Relaxed structures from a DFT study of Cr on Hf's site in HfZrO4 (P-1)

They can include metastable forms and reference structures, such as a clean host or a free molecule. Learned potentials proposed many of the starting structures, and made any amorphous part.

A periodic cell (CrHf11O48Zr12, charge +2), relaxed in r2SCAN:
72
Lattice="-6.0065 5.1987 -5.2178 -6.0416 -5.2094 -5.2139 -3.3502 0.0228 10.493" pbc="T T T"
O -8.583 -0.865 -7.107
Zr -10.328 0.184 -6.611
Hf -7.358 -2.305 -6.307
Hf -7.353 2.815 -6.287
O -9.061 1.698 -6.019
O -10.948 -1.293 -5.28
O -6.242 1.342 -5.09
O -6.049 -3.771 -4.95
O -11.355 1.277 -4.971
O -8.158 -1.673 -4.475
O -8.125 3.532 -4.456
Hf -9.827 -2.816 -4.075
Hf -9.771 2.391 -4.122
Zr -6.904 -0.234 -3.758
Zr -12.066 -0.23 -3.634
O -8.591 0.881 -3.408
O -5.262 -1.842 -3.088
O -10.457 -1.356 -2.675
O -5.321 3.785 -2.684
O -5.781 1.249 -2.461
O -10.883 1.347 -2.431
O -5.993 -4.116 -2.187
O -7.518 -0.95 -1.857
O -2.557 -0.948 -1.885
O -7.72 4.206 -1.816
O -12.76 -0.833 -1.714
Zr -9.305 0.193 -1.501
Zr -4.163 0.269 -1.454
Zr -14.493 0.225 -1.417
Hf -6.473 2.784 -1.058
Hf -6.508 -2.509 -1.016
O -8.225 -3.513 -0.698
O -8.168 1.687 -0.74
O -2.967 1.694 -0.743
O -4.928 -1.289 -0.213
O -10.002 -1.258 -0.067
O -10.548 1.309 0.163
O -5.329 1.301 0.159
O -7.226 -1.748 0.836
O -12.383 -1.638 0.842
O -7.238 3.496 0.818
Hf -8.941 2.402 1.133
Hf -8.935 -2.818 1.161
Zr -11.093 -0.224 1.537
Zr -6.045 -0.211 1.508
Zr -0.868 -0.192 1.595
O -7.759 0.9 1.82
O -13.087 1.147 1.774
O -7.758 -4.289 1.907
O -2.579 0.938 1.869
O -9.596 -1.335 2.51
O -4.455 -1.341 2.471
O -9.543 3.883 2.561
O -10.095 -3.854 2.846
O -10.082 1.376 2.765
O -4.923 1.36 2.774
O -6.733 -0.849 3.448
Zr -3.36 0.221 3.731
Zr -8.444 0.286 3.745
Hf -5.525 -2.369 4.078
Hf -5.544 2.837 4.184
O -7.322 -3.34 4.453
O -7.267 1.787 4.474
O -9.175 -1.163 5.067
O -4.101 -1.265 5.166
O -9.146 4.01 5.188
O -4.492 1.322 5.417
O -6.486 -1.736 5.993
Cr -7.839 -2.784 6.209
Hf -8.027 2.415 6.368
Zr -5.099 -0.149 6.82
O -6.852 0.889 7.072

A periodic cell (CrHf11O48Zr12, atomic moments summing to 1.8 μB), relaxed in r2SCAN:
72
Lattice="-6.0065 5.1987 -5.2178 -6.0416 -5.2094 -5.2139 -3.3502 0.0228 10.493" pbc="T T T"
O -8.561 -0.865 -7.068
Zr -10.303 0.243 -6.7
Hf -7.358 -2.372 -6.304
Hf -7.338 2.807 -6.293
O -9.052 1.724 -6.012
O -10.934 -1.277 -5.32
O -6.151 -3.849 -5.053
O -6.238 1.258 -5.102
O -11.349 1.286 -5.022
O -8.129 -1.714 -4.454
O -8.077 3.487 -4.42
Hf -9.826 -2.827 -4.126
Hf -9.758 2.377 -4.099
Zr -6.847 -0.302 -3.69
Zr -12.044 -0.224 -3.663
O -8.595 0.871 -3.393
O -5.318 -1.462 -2.723
O -10.462 -1.365 -2.703
O -5.309 3.821 -2.719
O -5.807 1.321 -2.481
O -10.918 1.35 -2.446
O -5.967 -4.012 -2.299
O -12.772 -0.877 -1.755
O -7.631 -0.924 -1.793
O -2.508 -0.908 -1.828
O -7.666 4.268 -1.798
Zr -9.33 0.214 -1.5
Zr -4.239 0.182 -1.514
Zr -14.497 0.23 -1.444
Hf -6.442 -2.423 -1.076
Hf -6.453 2.811 -1.078
O -8.162 1.721 -0.753
O -3.012 1.705 -0.795
O -8.201 -3.473 -0.744
O -10.04 -1.259 -0.073
O -4.889 -1.283 -0.092
O -5.352 1.281 0.131
O -10.501 1.308 0.168
O -12.38 -1.688 0.836
O -7.226 -1.722 0.824
O -7.211 3.487 0.818
Hf -8.931 -2.804 1.129
Hf -8.916 2.392 1.136
Zr -11.17 -0.2 1.542
Zr -6.018 -0.227 1.535
Zr -0.848 -0.171 1.547
O -7.743 0.894 1.838
O -2.603 0.905 1.822
O -13.001 1.039 1.778
O -7.754 -4.291 1.87
O -4.428 -1.355 2.517
O -9.596 -1.337 2.525
O -9.546 3.862 2.543
O -10.084 -3.85 2.799
O -10.069 1.368 2.771
O -4.922 1.357 2.757
O -6.741 -0.884 3.449
Zr -3.331 0.237 3.727
Zr -8.466 0.232 3.75
Hf -5.529 -2.373 4.134
Hf -5.554 2.828 4.165
O -7.235 -3.472 4.473
O -7.271 1.751 4.463
O -9.089 -1.283 5.136
O -4.044 -1.259 5.16
O -9.121 3.961 5.159
O -4.479 1.306 5.39
O -6.43 -1.702 6.012
Cr -7.858 -2.804 6.146
Hf -8.036 2.397 6.36
Zr -5.13 -0.188 6.797
O -6.852 0.901 7.064

A periodic cell (CrHf11O48Zr12, charge -4, atomic moments summing to 1.9 μB), relaxed in r2SCAN:
72
Lattice="-6.0065 5.1987 -5.2178 -6.0416 -5.2094 -5.2139 -3.3502 0.0228 10.493" pbc="T T T"
O -8.548 -0.881 -6.984
Zr -10.257 0.277 -6.679
Hf -7.314 -2.384 -6.306
Hf -7.306 2.84 -6.263
O -9.021 1.756 -5.944
O -10.929 -1.274 -5.295
O -6.286 -3.922 -5.118
O -6.251 1.304 -5.067
O -11.339 1.306 -5
O -8.126 -1.741 -4.393
O -8.058 3.504 -4.365
Hf -9.811 -2.833 -4.123
Hf -9.761 2.406 -4.059
Zr -6.859 -0.288 -3.672
Zr -12.046 -0.224 -3.67
O -8.604 0.882 -3.368
O -10.441 -1.37 -2.702
O -5.296 3.845 -2.691
O -5.416 -1.285 -2.566
O -5.819 1.382 -2.469
O -10.939 1.324 -2.428
O -5.987 -3.979 -2.261
O -7.707 -0.924 -1.754
O -2.5 -0.874 -1.771
O -12.72 -0.846 -1.755
O -7.636 4.305 -1.738
Zr -9.362 0.219 -1.464
Zr -4.257 0.17 -1.515
Zr -14.453 0.302 -1.468
Hf -6.463 -2.395 -1.051
Hf -6.444 2.824 -1.059
O -8.25 -3.414 -0.768
O -8.134 1.728 -0.772
O -3.047 1.753 -0.813
O -10.05 -1.28 -0.08
O -4.875 -1.287 -0.046
O -5.351 1.257 0.139
O -10.396 1.295 0.179
O -12.34 -1.78 0.887
O -7.202 -1.756 0.892
O -7.144 3.389 0.871
Hf -8.916 2.4 1.143
Hf -8.941 -2.823 1.188
Zr -11.279 -0.142 1.547
Zr -0.803 -0.134 1.546
O -7.841 -4.482 1.641
Zr -6.002 -0.225 1.588
O -7.763 0.853 1.818
O -2.612 0.881 1.82
O -12.947 0.904 1.993
O -9.615 -1.304 2.511
O -4.399 -1.334 2.506
O -9.566 3.836 2.568
O -10.144 -3.826 2.732
O -4.916 1.381 2.747
O -10.059 1.381 2.807
O -6.62 -0.681 3.561
O -7.635 -3.018 3.726
Zr -8.479 0.228 3.764
Zr -3.348 0.219 3.762
Hf -5.716 -2.466 4.235
Hf -5.548 2.826 4.18
O -7.32 1.822 4.435
O -9.228 -1.153 5.116
O -3.945 -1.265 5.157
O -9.096 3.935 5.207
O -4.512 1.278 5.364
Cr -7.705 -3.2 5.801
O -6.284 -1.845 6.101
Hf -8.042 2.416 6.372
Zr -5.157 -0.279 6.756
O -6.915 0.823 7.021

A periodic cell (CrHf11O48Zr12, charge -4, atomic moments summing to 3.5 μB), relaxed in r2SCAN:
72
Lattice="-6.0065 5.1987 -5.2178 -6.0416 -5.2094 -5.2139 -3.3502 0.0228 10.493" pbc="T T T"
O -8.516 -0.881 -6.975
Zr -10.264 0.253 -6.761
Hf -7.341 -2.4 -6.271
Hf -7.329 2.836 -6.279
O -9.052 1.763 -6.011
O -10.919 -1.275 -5.318
O -6.326 -3.933 -5.124
O -11.363 1.299 -5.052
O -6.261 1.306 -5.094
O -8.124 -1.772 -4.372
O -8.059 3.458 -4.375
Hf -9.85 -2.833 -4.132
Hf -9.794 2.385 -4.098
Zr -6.891 -0.264 -3.675
Zr -12.027 -0.215 -3.668
O -8.651 0.845 -3.417
O -10.445 -1.38 -2.699
O -5.355 -1.366 -2.667
O -5.311 3.816 -2.717
O -10.948 1.367 -2.462
O -5.853 1.357 -2.495
O -5.971 -3.957 -2.346
O -2.486 -0.853 -1.766
O -7.629 4.321 -1.756
O -12.741 -0.85 -1.737
O -7.641 -0.869 -1.747
Zr -9.382 0.216 -1.483
Zr -4.272 0.193 -1.518
Zr -14.488 0.276 -1.448
Hf -6.459 -2.407 -1.072
Hf -6.459 2.831 -1.069
O -8.23 -3.425 -0.789
O -8.177 1.75 -0.788
O -3.069 1.764 -0.819
O -10.035 -1.284 -0.076
O -4.872 -1.287 -0.072
O -5.388 1.271 0.115
O -10.487 1.287 0.164
O -12.345 -1.772 0.865
O -7.21 -1.771 0.856
O -7.175 3.429 0.856
Hf -8.951 -2.815 1.122
Hf -8.921 2.397 1.123
Zr -6.015 -0.226 1.548
Zr -0.843 -0.152 1.534
Zr -11.205 -0.193 1.584
O -7.805 -4.369 1.787
O -2.659 0.845 1.784
O -7.783 0.851 1.797
O -12.918 0.801 1.855
O -4.419 -1.364 2.532
O -9.563 -1.348 2.535
O -9.531 3.85 2.565
O -4.956 1.374 2.742
O -10.08 -3.811 2.775
O -10.073 1.389 2.787
O -6.725 -0.828 3.483
Zr -8.497 0.231 3.739
Zr -3.349 0.228 3.726
Hf -5.566 -2.364 4.185
Hf -5.556 2.829 4.168
O -7.261 -3.439 4.375
O -7.3 1.774 4.436
O -3.928 -1.271 5.143
O -9.204 -1.177 5.124
O -9.083 3.956 5.176
O -4.505 1.294 5.361
O -6.216 -1.727 6.071
Cr -7.95 -2.683 6.234
Hf -8.041 2.396 6.36
Zr -5.114 -0.217 6.79
O -6.889 0.874 7.056

A periodic cell (CrHf11O48Zr12, charge -3, atomic moments summing to 1 μB), relaxed in r2SCAN:
72
Lattice="-6.0065 5.1987 -5.2178 -6.0416 -5.2094 -5.2139 -3.3502 0.0228 10.493" pbc="T T T"
O -8.489 -0.863 -6.989
Zr -10.264 0.296 -6.779
Hf -7.319 -2.399 -6.279
Hf -7.322 2.827 -6.264
O -8.967 1.719 -5.931
O -6.472 -4.03 -5.258
O -10.95 -1.263 -5.287
O -11.372 1.314 -5.058
O -6.23 1.304 -5.064
O -8.128 -1.755 -4.38
O -8.06 3.471 -4.371
Hf -9.84 -2.806 -4.122
Hf -9.771 2.391 -4.093
Cr -4.546 -2.768 -3.717
Zr -6.887 -0.262 -3.691
Zr -12.038 -0.213 -3.668
O -8.622 0.875 -3.371
O -10.453 -1.356 -2.691
O -5.305 3.846 -2.712
O -5.345 -1.249 -2.63
O -6.011 -3.847 -2.532
O -5.82 1.388 -2.464
O -10.935 1.345 -2.446
O -12.772 -0.89 -1.763
O -7.656 -0.897 -1.761
O -2.486 -0.853 -1.761
O -7.626 4.337 -1.762
Zr -9.35 0.228 -1.473
Zr -4.239 0.235 -1.488
Hf -6.411 -2.394 -1.072
Hf -6.443 2.856 -1.07
O -8.183 -3.465 -0.784
O -8.164 1.751 -0.768
O -3.093 1.813 -0.827
O -10.027 -1.283 -0.08
O -4.853 -1.264 -0.054
O -5.382 1.28 0.142
O -10.476 1.28 0.175
O -7.204 -1.733 0.838
O -7.208 3.471 0.844
O -12.328 -1.764 0.864
Hf -8.939 -2.813 1.101
Hf -8.924 2.399 1.134
Zr -0.837 -0.148 1.493
Zr -11.169 -0.216 1.611
Zr -6.016 -0.225 1.561
O -7.774 -4.33 1.797
O -12.872 0.823 1.839
O -7.752 0.882 1.827
O -2.682 0.852 1.781
O -4.441 -1.358 2.538
O -9.52 -1.347 2.534
O -9.555 3.859 2.541
O -10.076 -3.803 2.706
O -10.043 1.382 2.801
O -4.957 1.372 2.757
O -6.741 -0.857 3.484
Zr -3.343 0.227 3.718
Zr -8.506 -4.917 3.772
Zr -8.491 0.227 3.779
Hf -5.641 -2.405 4.231
Hf -5.57 2.832 4.17
O -7.281 -3.496 4.381
O -7.275 1.747 4.468
O -9.212 -1.185 5.137
O -3.99 -1.267 5.151
O -9.061 3.932 5.167
O -4.474 1.277 5.347
O -6.3 -1.746 6.109
Hf -8.028 2.414 6.384
Zr -5.135 -0.228 6.778
O -6.868 0.881 7.07

A periodic cell (CrHf11O48Zr12, charge -3, atomic moments summing to 2.7 μB), relaxed in r2SCAN:
72
Lattice="-6.0065 5.1987 -5.2178 -6.0416 -5.2094 -5.2139 -3.3502 0.0228 10.493" pbc="T T T"
O -8.526 -0.896 -6.984
Zr -10.257 0.253 -6.756
Hf -7.347 -2.398 -6.278
Hf -7.33 2.832 -6.277
O -9.045 1.753 -6.002
O -10.927 -1.276 -5.321
O -6.289 -3.911 -5.109
O -6.256 1.311 -5.085
O -11.357 1.302 -5.042
O -8.132 -1.762 -4.383
O -8.068 3.476 -4.387
Hf -9.852 -2.832 -4.13
Hf -9.787 2.386 -4.096
Zr -6.89 -0.271 -3.684
Zr -12.034 -0.21 -3.668
O -8.635 0.859 -3.406
O -10.456 -1.371 -2.703
O -5.355 -1.382 -2.693
O -5.314 3.813 -2.718
O -5.831 1.344 -2.485
O -10.938 1.365 -2.451
O -5.972 -3.981 -2.328
O -7.642 -0.885 -1.761
O -2.491 -0.865 -1.78
O -7.644 4.301 -1.773
O -12.749 -0.851 -1.735
Zr -9.372 0.216 -1.48
Zr -4.262 0.184 -1.52
Zr -14.487 0.274 -1.436
Hf -6.455 -2.412 -1.08
Hf -6.459 2.827 -1.071
O -8.221 -3.438 -0.777
O -8.173 1.742 -0.777
O -3.064 1.741 -0.814
O -10.035 -1.282 -0.081
O -4.881 -1.283 -0.085
O -5.385 1.272 0.116
O -10.484 1.289 0.168
O -7.213 -1.756 0.845
O -7.186 3.45 0.848
O -12.341 -1.773 0.863
Hf -8.948 -2.803 1.122
Hf -8.92 2.395 1.128
Zr -6.02 -0.227 1.548
Zr -0.841 -0.152 1.537
Zr -11.216 -0.19 1.583
O -7.795 -4.339 1.816
O -7.774 0.865 1.809
O -2.646 0.861 1.791
O -12.917 0.803 1.863
O -4.429 -1.363 2.529
O -9.57 -1.347 2.531
O -9.536 3.86 2.563
O -4.952 1.374 2.743
O -10.084 -3.824 2.78
O -10.074 1.385 2.789
O -6.734 -0.84 3.48
Zr -8.495 0.238 3.743
Zr -3.349 0.231 3.721
Hf -5.56 -2.361 4.188
Hf -5.557 2.829 4.167
O -7.257 -3.445 4.409
O -7.297 1.772 4.442
O -9.222 -1.168 5.108
O -3.945 -1.269 5.154
O -9.09 3.963 5.174
O -4.49 1.287 5.375
O -6.256 -1.717 6.067
Cr -7.952 -2.691 6.168
Hf -8.035 2.397 6.362
Zr -5.121 -0.223 6.779
O -6.878 0.872 7.055

A periodic cell (CrHf11O48Zr12, charge -1, atomic moments summing to 2.7 μB), relaxed in r2SCAN:
72
Lattice="-6.0065 5.1987 -5.2178 -6.0416 -5.2094 -5.2139 -3.3502 0.0228 10.493" pbc="T T T"
O -8.544 -0.872 -7.035
Zr -10.276 0.264 -6.745
Hf -7.346 -2.395 -6.299
Hf -7.333 2.815 -6.292
O -9.045 1.738 -5.999
O -10.933 -1.271 -5.327
O -6.244 -3.904 -5.092
O -6.243 1.25 -5.101
O -11.348 1.295 -5.029
O -8.119 -1.727 -4.436
O -8.069 3.479 -4.407
Hf -9.829 -2.821 -4.134
Hf -9.762 2.378 -4.095
Zr -6.858 -0.297 -3.682
Zr -12.042 -0.214 -3.67
O -8.602 0.87 -3.385
O -10.462 -1.36 -2.71
O -5.329 -1.444 -2.715
O -5.313 3.814 -2.724
O -5.813 1.324 -2.477
O -10.921 1.35 -2.439
O -5.972 -4.001 -2.315
O -7.64 -0.921 -1.785
O -2.489 -0.881 -1.798
O -7.661 4.274 -1.792
O -12.763 -0.864 -1.748
Zr -9.341 0.213 -1.484
Zr -4.237 0.182 -1.515
Zr -14.499 0.247 -1.441
Hf -6.445 -2.424 -1.074
Hf -6.446 2.819 -1.077
O -8.205 -3.467 -0.751
O -8.151 1.716 -0.756
O -3.037 1.73 -0.814
O -10.046 -1.267 -0.08
O -4.888 -1.281 -0.091
O -5.354 1.276 0.13
O -10.48 1.298 0.162
O -7.228 -1.723 0.828
O -7.199 3.481 0.83
O -12.363 -1.733 0.851
Hf -8.95 -2.797 1.128
Hf -8.913 2.392 1.131
Zr -6.018 -0.229 1.534
Zr -0.842 -0.169 1.532
Zr -11.233 -0.168 1.56
O -7.739 0.891 1.835
O -2.618 0.893 1.807
O -12.956 0.956 1.821
O -7.759 -4.295 1.855
O -4.433 -1.353 2.517
O -9.589 -1.331 2.534
O -9.538 3.865 2.541
O -10.076 -3.835 2.781
O -10.055 1.376 2.777
O -4.926 1.363 2.752
O -6.737 -0.872 3.45
Zr -8.473 0.226 3.743
Zr -3.327 0.236 3.723
Hf -5.544 -2.368 4.17
Hf -5.558 2.827 4.168
O -7.265 -3.446 4.457
O -7.279 1.751 4.452
O -9.09 -1.277 5.145
O -3.986 -1.264 5.139
O -9.103 3.944 5.158
O -4.481 1.291 5.377
O -6.307 -1.718 6.047
Cr -7.935 -2.726 6.129
Hf -8.035 2.389 6.358
Zr -5.137 -0.221 6.775
O -6.867 0.877 7.058

A periodic cell (CrHf11O48Zr12, charge +1, atomic moments summing to 0.9 μB), relaxed in r2SCAN:
72
Lattice="-6.0065 5.1987 -5.2178 -6.0416 -5.2094 -5.2139 -3.3502 0.0228 10.493" pbc="T T T"
O -8.572 -0.865 -7.094
Zr -10.327 0.183 -6.628
Hf -7.365 -2.358 -6.297
Hf -7.355 2.804 -6.285
O -9.064 1.701 -6.017
O -10.951 -1.296 -5.291
O -6.235 1.291 -5.096
O -6.15 -3.829 -5.007
O -11.356 1.273 -4.992
O -8.162 -1.693 -4.468
O -8.102 3.496 -4.433
Hf -9.839 -2.828 -4.098
Hf -9.768 2.376 -4.104
Zr -6.859 -0.295 -3.726
Zr -12.065 -0.222 -3.634
O -8.6 0.869 -3.398
O -5.302 -1.627 -2.913
O -10.474 -1.358 -2.683
O -5.31 3.802 -2.695
O -5.803 1.287 -2.473
O -10.912 1.356 -2.429
O -5.969 -4.09 -2.241
O -7.582 -0.93 -1.819
O -2.523 -0.921 -1.845
O -7.696 4.232 -1.804
O -12.774 -0.834 -1.712
Zr -9.317 0.206 -1.509
Zr -4.207 0.219 -1.499
Zr -14.525 0.231 -1.422
Hf -6.452 -2.462 -1.092
Hf -6.473 2.791 -1.068
O -3.011 1.693 -0.766
O -8.191 -3.499 -0.728
O -8.178 1.709 -0.739
O -4.905 -1.293 -0.164
O -10.013 -1.262 -0.071
O -5.353 1.284 0.144
O -10.544 1.309 0.177
O -7.22 -1.732 0.807
O -12.388 -1.638 0.838
O -7.23 3.493 0.829
Hf -8.915 -2.813 1.133
Hf -8.933 2.399 1.141
Zr -11.093 -0.234 1.549
Zr -6.037 -0.226 1.514
Zr -0.862 -0.184 1.566
O -7.757 0.897 1.83
O -2.595 0.92 1.844
O -13.061 1.164 1.787
O -7.751 -4.274 1.912
O -9.587 -1.343 2.513
O -4.445 -1.347 2.492
O -9.543 3.876 2.557
O -10.096 -3.851 2.818
O -10.078 1.369 2.772
O -4.925 1.365 2.765
O -6.743 -0.869 3.442
Zr -3.342 0.234 3.727
Zr -8.453 0.259 3.753
Hf -5.524 -2.354 4.115
Hf -5.552 2.84 4.176
O -7.326 -3.344 4.492
O -7.262 1.767 4.475
O -9.146 -1.231 5.089
O -4.066 -1.26 5.162
O -9.135 3.972 5.178
O -4.475 1.318 5.398
O -6.45 -1.673 6.004
Cr -7.831 -2.784 6.192
Hf -8.036 2.408 6.368
Zr -5.12 -0.163 6.809
O -6.837 0.925 7.077

A periodic cell (CrHf11O48Zr12, charge +1, atomic moments summing to 0.9 μB), relaxed in r2SCAN:
72
Lattice="-6.0065 5.1987 -5.2178 -6.0416 -5.2094 -5.2139 -3.3502 0.0228 10.493" pbc="T T T"
O -8.565 -0.87 -7.13
Zr -10.33 0.182 -6.67
Hf -7.368 -2.393 -6.323
Hf -7.351 2.785 -6.319
O -9.06 1.689 -6.059
O -10.945 -1.306 -5.331
O -6.17 -3.866 -5.074
O -6.223 1.242 -5.135
O -11.345 1.261 -5.025
O -8.142 -1.715 -4.501
O -8.088 3.475 -4.467
Hf -9.83 -2.845 -4.142
Hf -9.758 2.361 -4.14
Zr -6.85 -0.317 -3.739
Zr -12.056 -0.234 -3.672
O -8.59 0.856 -3.423
O -5.301 -1.572 -2.868
O -10.466 -1.374 -2.719
O -5.299 3.799 -2.734
O -10.905 1.341 -2.464
O -5.8 1.283 -2.509
O -5.989 -4.1 -2.265
O -2.511 -0.935 -1.885
O -7.596 -0.944 -1.841
O -7.691 4.215 -1.84
O -12.757 -0.837 -1.742
Zr -14.521 0.202 -1.463
Zr -9.315 0.191 -1.539
Zr -4.217 0.178 -1.545
Hf -6.441 -2.464 -1.116
Hf -6.469 2.777 -1.103
O -8.192 -3.502 -0.763
O -8.177 1.694 -0.769
O -3.014 1.682 -0.82
O -4.893 -1.304 -0.17
O -10.006 -1.271 -0.089
O -10.548 1.295 0.148
O -5.348 1.266 0.103
O -7.211 -1.745 0.788
O -12.38 -1.649 0.809
O -7.214 3.468 0.804
Hf -8.904 -2.83 1.096
Hf -8.923 2.385 1.108
Zr -11.077 -0.255 1.524
Zr -6.023 -0.236 1.485
Zr -0.852 -0.196 1.523
O -13.164 1.212 1.738
O -7.756 0.873 1.805
O -2.592 0.901 1.804
O -7.754 -4.306 1.865
O -9.577 -1.357 2.499
O -4.43 -1.362 2.465
O -9.532 3.86 2.526
O -10.07 1.349 2.74
O -4.918 1.351 2.725
O -10.089 -3.865 2.773
O -6.722 -0.872 3.413
Zr -8.436 0.236 3.724
Zr -3.328 0.225 3.692
Hf -5.501 -2.363 4.077
Hf -5.544 2.826 4.144
O -7.318 -3.35 4.426
O -7.261 1.762 4.431
O -9.075 -1.309 5.099
O -4.046 -1.274 5.131
O -9.122 3.943 5.141
O -4.474 1.307 5.356
O -6.434 -1.672 5.951
Cr -7.844 -2.744 6.077
Hf -8.03 2.395 6.331
Zr -5.112 -0.171 6.77
O -6.838 0.902 7.033

A periodic cell (CrHf11O48Zr12, charge -2, atomic moments summing to 3.4 μB), relaxed in r2SCAN:
72
Lattice="-6.0065 5.1987 -5.2178 -6.0416 -5.2094 -5.2139 -3.3502 0.0228 10.493" pbc="T T T"
O -8.492 -0.91 -6.976
Zr -10.203 0.201 -6.723
Hf -7.303 2.822 -6.269
Hf -7.286 -2.427 -6.249
O -9.021 1.737 -5.993
O -10.914 -1.282 -5.296
O -6.421 -4.031 -5.199
O -11.347 1.279 -5.058
O -6.235 1.312 -5.066
O -8.112 -1.763 -4.359
O -8.053 3.473 -4.375
Hf -9.816 -2.829 -4.107
Hf -9.776 2.387 -4.09
Zr -6.879 -0.258 -3.695
Zr -12.037 -0.224 -3.656
Cr -4.46 -2.774 -3.624
O -8.617 0.871 -3.389
O -10.444 -1.368 -2.689
O -5.285 3.846 -2.697
O -5.355 -1.271 -2.628
O -5.806 1.376 -2.462
O -5.827 -3.852 -2.44
O -10.923 1.346 -2.45
O -2.479 -0.867 -1.756
O -12.748 -0.892 -1.745
O -7.647 -0.893 -1.747
O -7.592 4.34 -1.746
Zr -9.351 0.219 -1.476
Zr -4.223 0.225 -1.486
Zr -14.487 0.268 -1.425
Hf -6.438 2.828 -1.057
Hf -6.443 -2.387 -1.047
O -8.177 -3.46 -0.781
O -8.16 1.747 -0.773
O -3.061 1.776 -0.801
O -10.008 -1.295 -0.076
O -4.867 -1.279 -0.057
O -10.464 1.261 0.174
O -5.363 1.265 0.151
O -12.3 -1.792 0.878
O -7.191 -1.761 0.864
O -7.174 3.437 0.859
Hf -8.933 -2.831 1.125
Hf -8.914 2.387 1.139
Zr -0.823 -0.164 1.511
Zr -11.141 -0.238 1.592
Zr -6.009 -0.23 1.573
O -7.781 -4.374 1.785
O -7.746 0.861 1.826
O -2.622 0.86 1.814
O -12.854 0.758 1.85
O -9.525 -1.364 2.541
O -4.42 -1.362 2.543
O -9.537 3.839 2.565
O -10.061 -3.828 2.737
O -10.043 1.36 2.803
O -4.92 1.354 2.761
O -6.715 -0.843 3.502
Zr -3.325 0.207 3.739
Zr -8.477 0.221 3.782
Hf -5.63 -2.412 4.234
Hf -5.549 2.815 4.178
O -7.269 -3.487 4.331
O -7.269 1.746 4.471
O -9.225 -1.163 5.131
O -3.958 -1.277 5.163
O -9.055 3.925 5.189
O -4.457 1.264 5.358
O -6.247 -1.776 6.13
Hf -8.012 2.404 6.385
Zr -5.117 -0.237 6.789
O -6.859 0.864 7.071

A periodic cell (CrHf11O48Zr12, atomic moments summing to 1.8 μB), relaxed in r2SCAN:
72
Lattice="-6.0065 5.1987 -5.2178 -6.0416 -5.2094 -5.2139 -3.3502 0.0228 10.493" pbc="T T T"
O -8.521 -0.879 -7.01
Zr -10.237 0.236 -6.725
Hf -7.327 -2.396 -6.278
Hf -7.321 2.794 -6.28
O -9.033 1.723 -5.98
O -10.907 -1.286 -5.302
O -6.197 -3.886 -5.05
O -11.363 1.272 -5.072
O -6.229 1.253 -5.082
O -8.106 -1.736 -4.407
O -8.068 3.462 -4.384
Hf -9.814 -2.824 -4.101
Hf -9.773 2.373 -4.087
Zr -6.855 -0.281 -3.681
Zr -12.028 -0.225 -3.65
O -8.611 0.862 -3.382
O -10.448 -1.362 -2.682
O -5.279 -1.432 -2.73
O -5.299 3.834 -2.705
O -5.803 -3.848 -2.504
O -5.793 1.334 -2.462
O -10.934 1.352 -2.429
O -7.595 -0.893 -1.763
O -2.484 -0.895 -1.775
O -7.597 4.33 -1.756
O -12.755 -0.876 -1.729
Zr -9.329 0.218 -1.475
Zr -4.214 0.201 -1.491
Zr -14.486 0.227 -1.426
Hf -6.428 -2.402 -1.065
Hf -6.427 2.815 -1.053
O -3.006 1.715 -0.774
O -8.16 -3.479 -0.747
O -8.15 1.74 -0.749
O -10.015 -1.278 -0.061
O -4.875 -1.287 -0.083
O -10.469 1.28 0.179
O -5.342 1.273 0.154
O -7.205 -1.73 0.837
O -7.197 3.484 0.845
O -12.345 -1.729 0.867
Hf -8.921 -2.812 1.144
Hf -8.899 2.381 1.155
Zr -0.855 -0.201 1.542
Zr -11.166 -0.2 1.574
Zr -6.001 -0.236 1.563
O -2.599 0.884 1.835
O -12.897 0.952 1.849
O -7.725 -4.278 1.905
O -7.724 0.881 1.859
O -4.414 -1.359 2.542
O -9.565 -1.354 2.556
O -9.536 3.849 2.557
O -10.07 -3.861 2.811
O -10.038 1.356 2.797
O -4.908 1.357 2.779
O -6.733 -0.903 3.485
Zr -3.328 0.223 3.749
Zr -8.454 0.213 3.775
Hf -5.573 -2.403 4.214
Hf -5.542 2.821 4.189
O -7.259 1.738 4.483
O -7.293 -3.472 4.601
O -9.091 -1.294 5.186
O -4.051 -1.285 5.175
O -9.11 3.943 5.176
O -4.448 1.278 5.402
O -6.416 -1.781 6.121
Cr -7.989 -2.834 6.325
Hf -8.016 2.393 6.379
Zr -5.146 -0.235 6.81
O -6.841 0.89 7.085
